Relaxed structures from a DFT study of gaseous OsCl3; name: osmium trichloride

They can include metastable forms and fragments. An ion may have rearranged or come apart. Learned potentials proposed many of the starting structures.

The neutral form of OsCl3 (3 Cl and 1 Os atoms, quartet), relaxed in ωB97X-D3(BJ):
4
pbc="F F F"
Os -0.169 -0.165 0.068
Cl 0.932 -2.073 0.312
Cl -2.084 0.948 0.15
Cl 1.321 1.29 -0.529

The cation of OsCl3 (3 Cl and 1 Os atoms, charge +1, triplet), relaxed in ωB97X-D3(BJ):
4
pbc="F F F"
Os 0 0 0
Cl 0.617 -1.89 0.709
Cl -2.038 0.544 0.08
Cl 1.421 1.346 -0.789

The anion of OsCl3 (3 Cl and 1 Os atoms, charge -1, quintet), relaxed in ωB97X-D3(BJ):
4
pbc="F F F"
Os -0.001 0.004 0
Cl 0.636 -2.191 0.488
Cl -2.205 0.682 0.371
Cl 1.569 1.505 -0.859
